Relaxed structures from a DFT study of interstitial H at the I2 stacking fault on (0001) in InN (P63mc)

They can include metastable forms and reference structures, such as a clean host or a free molecule. Learned potentials proposed many of the starting structures, and made any amorphous part.

A guest at one site (HIn96N96, charge +1), relaxed in r2SCAN:
193
Lattice="10.6427 -6.1446 0 0 12.2892 0 -1.7738 -1.0241 22.9259" pbc="T T T"
N 5.324 -3.082 2.15
N 8.869 -3.077 2.149
N 3.554 -0.011 2.145
N 7.094 -0.011 2.15
N 1.774 3.068 2.148
N 5.32 3.063 2.149
N 8.86 3.056 2.143
N 7.089 6.134 2.145
N 1.783 9.2 2.143
N 0 -0.013 2.165
N 0 6.132 2.153
N 3.548 6.133 2.15
In 8.857 -5.124 2.818
In 3.551 -2.057 2.832
In 7.095 -2.057 2.837
In 1.787 1.02 2.818
In 5.324 1.016 2.836
In 8.868 1.009 2.834
In 0 4.085 2.842
In 3.549 4.087 2.837
In 7.092 4.087 2.832
In 1.775 7.154 2.834
In 5.319 7.16 2.836
In 0 10.209 2.799
N 8.865 -5.137 5
N 3.551 -2.057 5.007
N 7.098 -2.062 5.012
N 1.778 1.007 5
N 5.323 1.014 5.009
N 8.869 1.008 5.008
N 0 4.078 5.018
N 3.545 4.082 5.012
N 7.092 4.088 5.007
N 1.774 7.152 5.008
N 5.32 7.159 5.009
N 0 10.181 4.983
In 0 -0.064 5.533
In 5.324 -3.084 5.698
In 8.866 -3.088 5.699
In 3.554 -0.012 5.695
In 7.095 -0.013 5.694
In 1.777 3.057 5.699
In 5.319 3.061 5.698
In 8.855 3.052 5.683
In 0 6.13 5.697
In 3.548 6.132 5.694
In 7.089 6.133 5.695
In 1.789 9.196 5.683
H 0.003 1.16 7.463
N 0.001 0.187 7.81
N 5.329 -3.074 7.869
N 8.872 -3.093 7.877
N 3.59 -0.015 7.868
N 7.115 0.007 7.865
N 1.772 3.051 7.877
N 5.314 3.071 7.869
N 8.875 3.108 7.859
N 0 6.144 7.868
N 7.054 6.13 7.867
N 3.529 6.152 7.865
N 1.769 9.252 7.859
In 3.566 -2.055 8.579
In 7.098 -2.038 8.57
In 5.354 1.029 8.576
In 8.879 1.032 8.567
In 0 4.096 8.577
In 3.545 4.107 8.57
In 7.077 4.091 8.579
In 1.765 7.177 8.567
In 5.289 7.173 8.576
In 0.001 10.2 8.579
In 8.719 -5.099 8.659
In 1.926 1.046 8.66
N 3.549 -2.041 10.746
N 7.097 -2.035 10.741
N 5.324 1.035 10.746
N 8.874 1.044 10.736
N 0 4.106 10.744
N 3.547 4.109 10.741
N 7.094 4.104 10.745
N 1.77 7.188 10.736
N 5.319 7.179 10.746
N 0.001 10.286 10.718
N 8.856 -5.109 10.788
N 1.788 1.036 10.789
In 0 8.211 11.449
In 7.074 -4.072 11.482
In 1.787 -1.019 11.473
In 5.323 -1.013 11.457
In 8.87 -1.009 11.451
In 0 2.066 11.463
In 3.57 2.073 11.482
In 7.098 2.056 11.46
In 1.773 5.136 11.451
In 5.32 5.132 11.457
In 8.856 5.126 11.472
In 3.545 8.2 11.46
N 7.092 -4.085 13.64
N 1.772 -1.019 13.632
N 5.32 -1.016 13.624
N 8.869 -1.013 13.619
N 0 2.057 13.627
N 3.552 2.06 13.641
N 7.096 2.056 13.626
N 1.774 5.131 13.619
N 5.323 5.128 13.624
N 8.87 5.126 13.632
N 0 8.209 13.612
N 3.546 8.2 13.626
In 5.316 -3.062 14.338
In 8.87 -3.06 14.332
In 0 0.01 14.335
In 3.549 0.008 14.335
In 7.094 0.007 14.33
In 1.772 3.085 14.332
In 5.328 3.083 14.339
In 8.869 3.077 14.335
In 0 6.157 14.323
In 3.548 6.151 14.33
In 7.094 6.152 14.336
In 1.774 9.222 14.335
N 5.32 -3.068 16.499
N 8.869 -3.068 16.495
N -0.001 0.004 16.497
N 3.547 0.003 16.496
N 7.095 0.004 16.493
N 1.772 3.077 16.494
N 5.323 3.077 16.5
N 8.869 3.075 16.497
N 3.548 6.147 16.493
N 7.096 6.148 16.497
N 0 6.151 16.487
N 1.773 9.22 16.497
In 7.096 -4.092 17.191
In 1.773 -1.021 17.192
In 5.322 -1.02 17.192
In 8.87 -1.019 17.187
In 0 2.052 17.191
In 3.547 2.053 17.189
In 7.096 2.05 17.193
In 1.772 5.126 17.188
In 5.321 5.125 17.194
In 8.869 5.123 17.193
In 0 8.195 17.194
In 3.547 8.195 17.191
N 7.095 -4.098 19.357
N 1.773 -1.025 19.358
N 5.321 -1.025 19.357
N 8.87 -1.025 19.353
N 0 2.047 19.357
N 3.547 2.047 19.354
N 7.096 2.047 19.359
N 1.773 5.12 19.353
N 5.322 5.121 19.359
N 8.869 5.119 19.36
N -0.001 8.191 19.359
N 3.548 8.191 19.356
In 5.321 -3.074 20.047
In 8.869 -3.073 20.046
In 3.548 0 20.046
In 7.096 -0.003 20.047
In 1.774 3.072 20.046
In 5.32 3.071 20.045
In 0 6.141 20.047
In 3.546 6.143 20.047
In 1.775 9.216 20.046
In -0.001 -0.001 20.051
In 8.869 3.071 20.052
In 7.096 6.144 20.051
N 5.321 -3.078 22.215
N 8.869 -3.077 22.215
N -0.001 -0.006 22.221
N 3.549 -0.005 22.215
N 7.095 -0.009 22.216
N 1.774 3.067 22.215
N 5.319 3.066 22.214
N 8.869 3.066 22.223
N 0 6.136 22.216
N 3.546 6.139 22.215
N 7.096 6.139 22.222
N 1.776 9.211 22.215
In 7.096 -4.099 22.902
In 1.777 -1.031 22.9
In 5.321 -1.031 22.904
In 8.869 -1.031 22.906
In 0 2.046 22.902
In 3.546 2.042 22.904
In 7.09 2.039 22.897
In 1.774 5.114 22.905
In 5.318 5.114 22.9
In 8.869 5.115 22.909
In 0.005 8.183 22.897
In 3.549 8.186 22.904

A guest at one site (HIn96N96, charge +1), relaxed in r2SCAN:
193
Lattice="10.6427 -6.1446 0 0 12.2892 0 -1.7738 -1.0241 22.9259" pbc="T T T"
H 2.781 2.492 1.741
N 5.341 -3.06 2.14
N 8.905 -3.088 2.133
N -0.03 -0.03 2.139
N 7.096 0 2.145
N 1.937 2.978 2.085
N 8.868 3.05 2.14
N 0.032 6.122 2.133
N 7.093 6.136 2.145
N 3.559 6.186 2.139
N 1.78 9.224 2.145
N 3.533 0.012 2.154
N 5.303 3.079 2.154
In 8.859 -5.137 2.85
In 3.563 -2.052 2.841
In 7.111 -2.045 2.839
In 8.874 1.01 2.839
In -0.031 4.115 2.845
In 7.106 4.085 2.841
In 1.783 7.186 2.85
In 5.343 7.193 2.846
In -0.01 10.21 2.846
In 1.719 0.881 2.932
In 5.323 1.024 2.855
In 3.645 4.216 2.933
N 8.878 -5.13 5.011
N 3.562 -2.054 5.007
N 7.119 -2.056 5.003
N 5.332 1.019 5.017
N 8.888 1.007 5.003
N 0.04 4.073 4.978
N 7.108 4.087 5.007
N 1.787 7.166 5.011
N 5.333 7.166 5.011
N 0.008 10.233 5.011
N 1.775 1.004 5.057
N 3.566 4.106 5.057
In 5.34 -3.074 5.711
In 8.887 -3.084 5.709
In -0.012 -0.021 5.743
In 3.57 -0.016 5.731
In 7.11 -0.008 5.71
In 1.798 3.059 5.73
In 5.347 3.061 5.731
In 8.88 3.057 5.711
In 0.02 6.136 5.709
In 7.102 6.136 5.714
In 3.561 6.166 5.743
In 1.785 9.216 5.714
N 5.334 -3.075 7.874
N 8.885 -3.075 7.868
N 0.005 -0.008 7.895
N 3.558 -0.006 7.887
N 7.105 -0.005 7.871
N 1.785 3.066 7.883
N 5.333 3.067 7.887
N 8.879 3.064 7.873
N 0.011 6.133 7.868
N 3.558 6.145 7.895
N 7.104 6.14 7.877
N 1.783 9.212 7.876
In 8.874 -5.122 8.585
In 3.558 -2.057 8.583
In 7.108 -2.052 8.576
In 1.783 1.016 8.587
In 5.334 1.017 8.585
In 8.879 1.015 8.576
In 0.011 4.09 8.587
In 3.56 4.093 8.586
In 7.109 4.092 8.583
In 1.778 7.166 8.584
In 5.335 7.169 8.586
In 0.008 10.23 8.586
N 7.102 -2.051 10.745
N 8.875 1.019 10.745
N 8.874 -5.121 10.752
N 3.553 -2.053 10.75
N 1.78 1.021 10.754
N 5.328 1.021 10.752
N 0.006 4.093 10.752
N 3.554 4.093 10.753
N 7.103 4.094 10.75
N 1.777 7.165 10.751
N 5.328 7.167 10.753
N 0.005 10.237 10.753
In 7.1 -4.097 11.458
In 1.779 -1.028 11.456
In 5.327 -1.028 11.453
In 8.874 -1.027 11.455
In 0.006 2.045 11.458
In 3.554 2.045 11.457
In 7.102 2.045 11.453
In 1.78 5.117 11.457
In 5.328 5.118 11.454
In 8.875 5.119 11.456
In 0.003 8.189 11.456
In 3.551 8.188 11.455
N 7.096 -4.096 13.629
N 1.774 -1.025 13.627
N 5.322 -1.025 13.623
N 8.869 -1.025 13.626
N 0.001 2.048 13.63
N 3.549 2.047 13.628
N 7.097 2.047 13.624
N 1.775 5.119 13.628
N 5.323 5.119 13.625
N 8.871 5.12 13.628
N 0 8.192 13.626
N 3.548 8.191 13.625
In 5.32 -3.072 14.323
In 8.87 -3.073 14.327
In 0.001 0 14.327
In 3.549 -0.001 14.322
In 7.094 0 14.322
In 1.775 3.071 14.327
In 5.323 3.072 14.322
In 8.869 3.071 14.323
In 0.001 6.144 14.322
In 3.549 6.144 14.323
In 7.096 6.144 14.322
In 1.774 9.215 14.323
N 5.315 -3.069 16.491
N 8.866 -3.071 16.498
N -0.002 0.002 16.497
N 3.545 0.001 16.49
N 7.089 0.003 16.49
N 1.771 3.073 16.497
N 5.319 3.073 16.49
N 8.866 3.072 16.49
N -0.002 6.148 16.49
N 3.546 6.147 16.491
N 7.091 6.144 16.49
N 1.771 9.218 16.491
In 7.087 -4.097 17.172
In 1.774 -1.024 17.178
In 5.318 -1.022 17.181
In 8.865 -1.017 17.173
In -0.003 2.05 17.184
In 3.548 2.048 17.177
In 7.092 2.05 17.18
In 1.772 5.125 17.175
In 5.317 5.12 17.179
In 8.864 5.12 17.175
In -0.003 8.196 17.179
In 3.543 8.194 17.18
N 7.078 -4.098 19.344
N 1.772 -1.023 19.349
N 8.861 -1.009 19.344
N 3.546 2.049 19.349
N 1.77 5.13 19.347
N 8.859 5.119 19.347
N 5.313 -1.02 19.353
N -0.009 2.053 19.365
N 7.088 2.053 19.351
N 5.314 5.122 19.35
N -0.005 8.198 19.35
N 3.54 8.196 19.351
In 5.31 -3.067 20.035
In 8.843 -3.058 20
In -0.007 -0.01 20.018
In 3.541 0.004 20.043
In 7.085 0.007 20.035
In 1.779 3.083 20.018
In 5.316 3.076 20.039
In 8.862 3.072 20.036
In 3.544 6.15 20.036
In 7.088 6.144 20.033
In -0.004 6.151 20.033
In 1.768 9.219 20.039
N 5.309 -3.065 22.209
N 8.82 -3.044 22.184
N -0.013 0.003 22.2
N 3.534 0.008 22.219
N 7.083 0.007 22.209
N 1.764 3.082 22.2
N 5.31 3.075 22.213
N 8.862 3.074 22.209
N 3.543 6.15 22.209
N 7.088 6.144 22.207
N -0.003 6.151 22.207
N 1.765 9.225 22.213
In -0.053 2.078 22.733
In 7.072 -4.101 22.882
In 1.762 -1.02 22.9
In 5.311 -1.018 22.899
In 8.861 -1.002 22.883
In 3.538 2.056 22.9
In 7.086 2.053 22.894
In 1.77 5.13 22.893
In 5.313 5.122 22.899
In 8.859 5.119 22.893
In -0.006 8.199 22.899
In 3.539 8.198 22.894

A guest at one site (HIn96N96, charge +1), relaxed in r2SCAN:
193
Lattice="10.6427 -6.1446 0 0 12.2892 0 -1.7738 -1.0241 22.9259" pbc="T T T"
In 1.774 3.072 0.018
N 8.871 -3.071 2.149
N 0.002 0.002 2.149
N 3.545 0.002 2.149
N 5.319 3.074 2.149
N 0 6.142 2.149
N 3.547 6.142 2.149
N 5.321 -3.072 2.154
N 7.095 0.001 2.152
N 1.774 3.073 2.16
N 8.869 3.073 2.154
N 7.096 6.145 2.152
N 1.774 9.217 2.152
In 8.87 -5.12 2.851
In 3.547 -2.047 2.851
In 7.096 -2.048 2.851
In 1.774 1.019 2.859
In 5.321 1.025 2.85
In 8.869 1.024 2.851
In -0.004 4.099 2.859
In 3.552 4.099 2.859
In 7.095 4.097 2.851
In 1.774 7.168 2.85
In 5.322 7.169 2.851
In 0 10.242 2.851
N 8.87 -5.119 5.015
N 3.547 -2.047 5.015
N 7.096 -2.048 5.016
N 1.773 1.025 5.019
N 5.32 1.025 5.015
N 8.87 1.023 5.015
N 0 4.096 5.019
N 3.547 4.096 5.02
N 7.095 4.097 5.015
N 1.774 7.168 5.015
N 5.321 7.169 5.015
N 0 10.243 5.016
In 5.321 -3.071 5.71
In 8.869 -3.073 5.715
In -0.001 0.001 5.715
In 3.548 0.001 5.714
In 7.095 0 5.71
In 1.773 3.073 5.717
In 5.323 3.072 5.713
In 8.869 3.072 5.71
In 0 6.145 5.714
In 3.548 6.146 5.713
In 7.096 6.146 5.711
In 1.774 9.217 5.71
N 5.321 -3.07 7.877
N 8.869 -3.072 7.882
N 0 0.001 7.882
N 3.545 0.002 7.88
N 7.093 0.001 7.877
N 1.773 3.072 7.883
N 5.322 3.074 7.879
N 8.87 3.071 7.877
N 0 6.142 7.88
N 3.549 6.145 7.879
N 7.098 6.147 7.878
N 1.773 9.216 7.877
In 8.87 -5.119 8.579
In 3.546 -2.048 8.571
In 7.094 -2.047 8.572
In 1.772 1.025 8.58
In 5.32 1.026 8.572
In 8.868 1.023 8.571
In 0 4.095 8.58
In 3.548 4.097 8.574
In 7.098 4.098 8.571
In 1.774 7.167 8.572
In 5.323 7.171 8.571
In 0 10.24 8.572
N 3.544 -2.047 10.747
N 7.094 -2.048 10.748
N 5.318 1.027 10.747
N 8.868 1.021 10.747
N 3.548 4.097 10.749
N 7.099 4.098 10.747
N 1.774 7.165 10.747
N 5.324 7.171 10.747
N 0 10.24 10.748
N 8.872 -5.119 10.757
N 1.771 1.026 10.757
N 0 4.094 10.757
In 7.096 -4.094 11.448
In 1.771 -1.024 11.449
In 5.319 -1.023 11.439
In 8.867 -1.026 11.448
In 7.095 2.049 11.44
In 3.546 2.05 11.449
In 1.775 5.119 11.449
In 5.323 5.122 11.439
In 8.871 5.12 11.448
In 0 8.19 11.439
In 3.548 8.193 11.44
In 0 2.048 11.462
N 7.097 -4.093 13.63
N 1.769 -1.024 13.63
N 5.319 -1.023 13.615
N 8.867 -1.028 13.63
N 7.095 2.048 13.616
N 3.545 2.051 13.63
N 1.775 5.117 13.63
N 5.323 5.122 13.615
N 8.872 5.121 13.63
N -0.001 8.19 13.615
N 3.547 8.193 13.616
N -0.001 2.048 13.651
In 5.316 -3.069 14.308
In 8.864 -3.07 14.327
In -0.001 -0.006 14.327
In 3.549 -0.001 14.31
In 7.089 0.002 14.308
In 1.778 3.075 14.327
In 5.325 3.076 14.308
In 8.869 3.067 14.308
In -0.001 6.146 14.31
In 3.552 6.146 14.308
In 7.093 6.144 14.31
In 1.772 9.211 14.308
N 5.317 -3.069 16.478
N 8.87 -3.073 16.527
N -0.001 0.001 16.527
N 3.551 -0.003 16.481
N 7.089 0.001 16.478
N 1.772 3.071 16.527
N 5.324 3.076 16.478
N 8.87 3.067 16.478
N -0.001 6.149 16.481
N 3.552 6.145 16.478
N 7.09 6.142 16.481
N 1.771 9.212 16.478
In -0.001 2.048 17.118
In 7.073 -4.106 17.166
In 1.792 -1.038 17.167
In 5.323 -1.026 17.177
In 8.866 -1.001 17.167
In 3.568 2.039 17.166
In 7.095 2.048 17.166
In 1.775 5.143 17.167
In 5.318 5.119 17.176
In 8.85 5.107 17.166
In -0.001 8.196 17.176
In 3.547 8.192 17.166
N 7.057 -4.108 19.334
N 1.802 -1.051 19.334
N 5.32 -1.024 19.345
N 8.859 -0.985 19.334
N 3.585 2.037 19.334
N 7.095 2.048 19.334
N 5.321 5.121 19.345
N 8.84 5.093 19.334
N 1.782 5.159 19.334
N 0 8.192 19.345
N 3.547 8.193 19.334
N 0 2.048 19.479
In 5.294 -3.065 20.049
In 8.725 -2.99 20.028
In 0 -0.165 20.028
In 7.075 0.02 20.049
In 8.861 3.046 20.049
In 5.348 3.079 20.049
In 1.916 3.155 20.028
In 3.567 6.164 20.049
In 1.781 9.19 20.049
In 3.552 -0.003 20.054
In 7.089 6.141 20.053
In -0.001 6.151 20.054
H -0.001 2.049 20.507
N 5.321 -3.072 22.212
N 8.874 -3.075 22.185
N 0 0.005 22.185
N 3.547 0.001 22.214
N 7.095 0 22.212
N 1.769 3.07 22.185
N 5.321 3.072 22.212
N 8.869 3.072 22.212
N 0 6.144 22.214
N 3.547 6.144 22.212
N 7.096 6.145 22.213
N 1.773 9.217 22.212
In 3.547 -4.096 22.919
In 7.095 -4.097 22.913
In 1.774 -1.024 22.914
In 5.321 -1.024 22.916
In 3.548 2.048 22.914
In 7.095 2.048 22.919
In -1.773 5.121 22.914
In 1.773 5.121 22.914
In 5.321 5.12 22.916
In 8.868 5.121 22.913
In 0 8.193 22.916

A guest at one site (HIn96N96, charge +1), relaxed in r2SCAN:
193
Lattice="10.6427 -6.1446 0 0 12.2892 0 -1.7738 -1.0241 22.9259" pbc="T T T"
In 0.005 0.004 -0.001
N 5.329 -3.075 2.14
N 8.861 -3.066 2.138
N 7.102 -0.002 2.14
N 5.33 3.079 2.137
N 8.863 3.07 2.14
N 7.089 6.142 2.14
N 0.001 6.154 2.14
N 3.548 6.154 2.14
N 1.775 9.208 2.138
N 0.007 0.005 2.184
N 3.542 0.005 2.183
N 1.774 3.067 2.183
In 8.851 -5.11 2.813
In 3.55 -2.067 2.813
In 7.091 -2.044 2.837
In 5.34 1.034 2.812
In 8.869 1.025 2.833
In -0.016 4.109 2.813
In 3.565 4.109 2.812
In 7.1 4.1 2.836
In 1.774 7.165 2.837
In 5.322 7.17 2.833
In -0.001 10.222 2.813
In 1.775 1.026 2.886
N 8.833 -5.105 4.983
N 3.554 -2.085 4.983
N 7.091 -2.044 5.008
N 5.358 1.04 4.982
N 8.869 1.025 5.003
N -0.03 4.122 4.983
N 3.579 4.122 4.982
N 7.1 4.1 5.008
N 1.774 7.165 5.008
N 5.322 7.17 5.003
N -0.005 10.203 4.983
N 1.774 1.025 5.138
In -0.087 -0.05 5.604
In 3.636 -0.049 5.605
In 1.774 3.175 5.605
In 5.332 -3.083 5.704
In 8.863 -3.067 5.697
In 7.111 -0.001 5.704
In 5.328 3.077 5.697
In 8.859 3.062 5.704
In 7.08 6.143 5.704
In -0.005 6.161 5.704
In 3.553 6.16 5.704
In 1.774 9.211 5.697
N -0.048 -0.027 7.81
N 3.596 -0.026 7.81
N 1.774 3.129 7.81
N 5.32 -3.071 7.873
N 8.87 -3.071 7.866
N 7.094 0.003 7.873
In 1.774 1.025 7.861
N 5.322 3.073 7.866
N 8.871 3.074 7.873
N 0 6.144 7.873
N 3.549 6.144 7.873
N 7.097 6.147 7.873
N 1.775 9.218 7.866
In 8.862 -5.11 8.574
In 3.544 -2.058 8.574
In 7.093 -2.045 8.571
In 5.33 1.035 8.574
In 8.869 1.025 8.574
In -0.011 4.1 8.574
In 3.56 4.099 8.574
In 7.099 4.099 8.571
In 1.774 7.167 8.571
In 5.322 7.17 8.574
In 0.005 10.231 8.574
H 1.776 1.028 10.022
N 8.869 -5.119 10.744
N 3.549 -2.047 10.744
N 7.095 -2.046 10.743
N 5.323 1.025 10.745
N 8.869 1.026 10.744
N 0 4.099 10.744
N 3.548 4.099 10.745
N 7.097 4.098 10.743
N 1.774 7.169 10.743
N 5.322 7.17 10.744
N 0 10.242 10.744
N 1.775 1.026 11.039
In 7.087 -4.092 11.456
In 1.774 -1.101 11.518
In 5.323 -1.024 11.458
In 8.863 -1.017 11.456
In -0.068 2.089 11.519
In 3.616 2.089 11.52
In 7.104 2.053 11.456
In 1.774 5.124 11.458
In 5.329 5.127 11.456
In 8.868 5.121 11.457
In -0.001 8.186 11.456
In 3.55 8.186 11.456
N 7.094 -4.093 13.625
N 5.32 -1.022 13.626
N 8.867 -1.023 13.625
N 7.097 2.052 13.625
N 1.774 5.12 13.626
N 5.324 5.122 13.626
N 8.871 5.123 13.625
N 0.001 8.192 13.625
N 3.547 8.192 13.625
N 1.774 -1.037 13.668
N -0.012 2.056 13.668
N 3.56 2.057 13.669
In 5.319 -3.072 14.333
In -0.004 -0.001 14.348
In 3.551 -0.001 14.348
In 7.094 0.004 14.332
In 1.774 3.078 14.348
In 8.872 3.074 14.332
In -0.002 6.144 14.333
In 3.55 6.144 14.332
In 7.097 6.149 14.332
In 8.853 -3.062 14.354
In 5.337 3.083 14.355
In 1.774 9.2 14.353
N 5.321 -3.072 16.497
N 8.865 -3.07 16.512
N -0.001 0.001 16.508
N 3.547 0.001 16.508
N 7.095 0.002 16.496
N 1.773 3.073 16.508
N 5.325 3.076 16.513
N 8.871 3.075 16.496
N -0.001 6.146 16.497
N 3.548 6.145 16.496
N 7.097 6.147 16.496
N 1.773 9.214 16.511
In 7.093 -4.097 17.199
In 1.773 -1.024 17.199
In 5.323 -1.023 17.194
In 8.868 -1.02 17.196
In -0.002 2.049 17.199
In 3.548 2.05 17.198
In 7.101 2.049 17.196
In 1.774 5.123 17.194
In 5.324 5.127 17.196
In 8.868 5.121 17.198
In -0.003 8.193 17.199
In 3.549 8.192 17.196
N 7.097 -4.097 19.365
N 1.772 -1.022 19.365
N 5.32 -1.022 19.359
N 8.869 -1.025 19.361
N 0 2.047 19.365
N 3.546 2.048 19.365
N 7.1 2.05 19.361
N 1.774 5.12 19.359
N 5.324 5.125 19.361
N 8.87 5.122 19.364
N -0.001 8.196 19.365
N 3.546 8.195 19.361
In 5.321 -3.071 20.045
In 7.095 0.001 20.046
In 5.322 3.074 20.042
In 0 6.146 20.045
In 3.548 6.146 20.046
In 8.871 -3.072 20.054
In 0 0.001 20.059
In 3.546 -0.001 20.054
In 1.771 3.073 20.054
In 8.869 3.077 20.057
In 7.098 6.144 20.057
In 1.774 9.22 20.054
N 5.322 -3.071 22.21
N 8.874 -3.073 22.226
N 0 0.001 22.23
N 3.544 -0.003 22.225
N 7.095 0.001 22.212
N 1.769 3.072 22.225
N 5.322 3.074 22.208
N 8.868 3.079 22.228
N 0 6.146 22.21
N 3.548 6.146 22.212
N 7.1 6.142 22.228
N 1.775 9.223 22.226
In 3.552 -4.097 22.897
In 7.093 -4.093 22.896
In 1.77 -1.021 22.923
In 5.325 -1.025 22.897
In 8.87 -1.019 22.897
In 0 2.045 22.923
In 7.091 2.048 22.897
In 3.551 2.051 22.894
In 1.774 5.126 22.897
In 5.319 5.119 22.897
In 0.001 8.191 22.896

A guest at one site (HIn96N96, charge +1), relaxed in r2SCAN:
193
Lattice="10.6427 -6.1446 0 0 12.2892 0 -1.7738 -1.0241 22.9259" pbc="T T T"
N 10.383 5.996 2.019
N 5.321 -3.052 2.147
N 8.88 -3.071 2.143
N 3.614 0.001 2.146
N 7.135 -0.02 2.129
N 8.845 3.042 2.137
N 1.807 3.131 2.147
N 0.016 6.137 2.147
N 7.055 6.142 2.137
N 3.548 6.192 2.129
N 1.778 9.228 2.143
N 5.318 3.072 2.153
H 0.594 0.347 2.256
In 7.101 -2.051 2.846
In 5.428 1.026 2.845
In 8.888 1.006 2.845
In 7.098 4.1 2.842
In 3.601 4.19 2.845
In 1.773 7.177 2.846
In 5.313 7.197 2.845
In 8.777 -5.094 2.855
In 3.548 -2.049 2.861
In -0.002 4.1 2.861
In -0.024 10.151 2.855
In 2.255 1.303 3.058
N 8.877 -5.113 5.007
N 3.555 -2.043 5.022
N 7.104 -2.043 5.013
N 5.33 1.028 5.011
N 8.877 1.031 5.011
N 0.006 4.103 5.022
N 3.554 4.105 5.011
N 7.101 4.102 5.009
N 1.781 7.176 5.013
N 5.33 7.175 5.011
N 0.009 10.247 5.007
N 1.818 1.051 5.088
In 5.334 -3.071 5.719
In 8.874 -3.065 5.723
In 0.004 0.004 5.7
In 7.112 0.003 5.723
In 5.33 3.079 5.718
In 8.871 3.078 5.717
In 7.099 6.146 5.718
In 0.006 6.157 5.719
In 3.557 6.16 5.723
In 1.781 9.22 5.723
In 3.598 -0.024 5.777
In 1.776 3.13 5.777
N 5.329 -3.067 7.881
N 8.876 -3.067 7.882
N 0.013 0.009 7.861
N 3.563 0.002 7.916
N 7.104 0.006 7.883
N 1.781 3.087 7.916
N 5.328 3.078 7.88
N 8.877 3.08 7.877
N 0.007 6.151 7.881
N 3.556 6.151 7.883
N 7.105 6.15 7.877
N 1.781 9.223 7.882
In 8.879 -5.116 8.58
In 3.556 -2.055 8.599
In 7.101 -2.043 8.586
In 1.779 1.029 8.591
In 5.339 1.035 8.6
In 8.877 1.033 8.585
In -0.003 4.109 8.599
In 3.564 4.108 8.6
In 7.104 4.103 8.584
In 1.78 7.174 8.586
In 5.332 7.174 8.585
In 0.007 10.25 8.58
N 8.875 -5.117 10.748
N 0.004 10.247 10.748
N 3.551 -2.048 10.762
N 7.098 -2.044 10.753
N 1.776 1.027 10.756
N 5.328 1.03 10.763
N 8.873 1.03 10.752
N 0.001 4.102 10.762
N 3.554 4.102 10.763
N 7.1 4.101 10.752
N 1.778 7.172 10.753
N 5.327 7.172 10.752
In 7.101 -4.093 11.457
In 1.777 -1.021 11.461
In 5.325 -1.021 11.462
In 8.869 -1.017 11.461
In 0.003 2.052 11.461
In 3.55 2.051 11.462
In 7.102 2.055 11.463
In 1.777 5.124 11.462
In 5.329 5.126 11.463
In 8.874 5.125 11.457
In 0.005 8.199 11.457
In 3.552 8.192 11.461
N 7.096 -4.095 13.628
N 1.773 -1.022 13.631
N 5.32 -1.022 13.631
N 8.868 -1.021 13.63
N 0 2.049 13.631
N 3.546 2.049 13.631
N 7.097 2.051 13.632
N 1.773 5.121 13.631
N 5.323 5.123 13.632
N 8.87 5.123 13.628
N 0 8.196 13.628
N 3.548 8.193 13.63
In 5.321 -3.071 14.325
In 8.87 -3.07 14.326
In 0 0.001 14.331
In 3.546 0.001 14.33
In 7.094 0.001 14.327
In 1.772 3.073 14.33
In 5.32 3.073 14.325
In 8.87 3.075 14.329
In -0.001 6.147 14.325
In 3.546 6.146 14.327
In 7.097 6.147 14.329
In 1.775 9.219 14.326
N 5.317 -3.072 16.492
N 8.868 -3.072 16.493
N -0.004 -0.001 16.499
N 3.543 -0.001 16.497
N 7.091 -0.004 16.493
N 1.769 3.071 16.497
N 5.315 3.07 16.49
N 8.866 3.072 16.497
N -0.004 6.143 16.492
N 3.541 6.145 16.493
N 7.092 6.145 16.497
N 1.772 9.219 16.493
In 7.092 -4.092 17.176
In 1.77 -1.025 17.186
In 5.317 -1.025 17.183
In 8.866 -1.025 17.181
In -0.004 2.048 17.186
In 3.543 2.047 17.184
In 7.088 2.045 17.174
In 1.769 5.119 17.183
In 5.314 5.118 17.174
In 8.865 5.12 17.186
In 0.001 8.191 17.176
In 3.544 8.193 17.181
N 7.09 -4.089 19.345
N 7.08 2.039 19.342
N 5.305 5.115 19.342
N 0.002 8.187 19.345
N 1.768 -1.025 19.359
N 5.313 -1.027 19.354
N 8.864 -1.028 19.351
N -0.005 2.046 19.359
N 3.541 2.046 19.355
N 1.766 5.117 19.354
N 8.859 5.116 19.363
N 3.54 8.193 19.351
In 5.314 -3.074 20.036
In 8.863 -3.074 20.041
In -0.006 -0.002 20.036
In 3.543 0 20.041
In 7.09 -0.006 20.033
In 1.77 3.071 20.041
In 5.315 3.07 20.036
In 8.861 3.051 20.009
In -0.007 6.142 20.037
In 3.538 6.145 20.033
In 7.071 6.151 20.009
In 1.768 9.215 20.041
N 5.315 -3.079 22.208
N 8.867 -3.079 22.218
N -0.024 -0.012 22.226
N 3.541 -0.001 22.217
N 7.092 -0.012 22.204
N 8.856 3.035 22.178
N 1.768 3.069 22.217
N 5.315 3.07 22.21
N -0.01 6.145 22.208
N 3.534 6.151 22.204
N 7.055 6.154 22.178
N 1.765 9.221 22.218
In 8.814 5.091 22.767
In 7.089 -4.099 22.893
In 1.765 -1.022 22.89
In 5.32 -1.033 22.884
In 8.866 -1.028 22.9
In -0.004 2.042 22.89
In 3.543 2.047 22.901
In 7.081 2.031 22.891
In 1.764 5.126 22.884
In 5.298 5.119 22.89
In -0.006 8.191 22.893
In 3.541 8.195 22.9
